Relaxed point defects in Hf5Ge3 (P63/mcm)

Each is one defect in a periodic cell, named by the atoms that it adds and removes. Nearby atoms may have rearranged, and its site needn't be the most stable one. Unless it was free, the lattice is the bulk crystal's, which may come from another functional.

One interstitial O atom (Ge6Hf10O), relaxed in r2SCAN with the lattice free:
17
Lattice="0 0 -5.5079 -3.9626 -6.8634 0 -3.9626 6.8634 0" pbc="T T T"
Ge -2.452 -3.981 -4.172
Ge -6.414 -2.524 -4.172
Ge -3.171 0.179 -4.172
Hf -4.987 -4.996 -4.148
Hf -1.025 -1.509 -4.148
Hf -6.025 0.179 -4.148
O -4.012 -6.684 -2.777
Hf -4.012 -2.109 -2.777
Hf -4.012 2.467 -2.777
Hf -3.038 -4.996 -1.406
Ge -5.573 -3.981 -1.382
Ge -1.611 -2.524 -1.382
Hf -7 -1.509 -1.406
Ge -4.854 0.179 -1.382
Hf -1.999 0.179 -1.406
Hf -4.012 -2.109 -0.023
Hf -4.012 2.467 -0.023
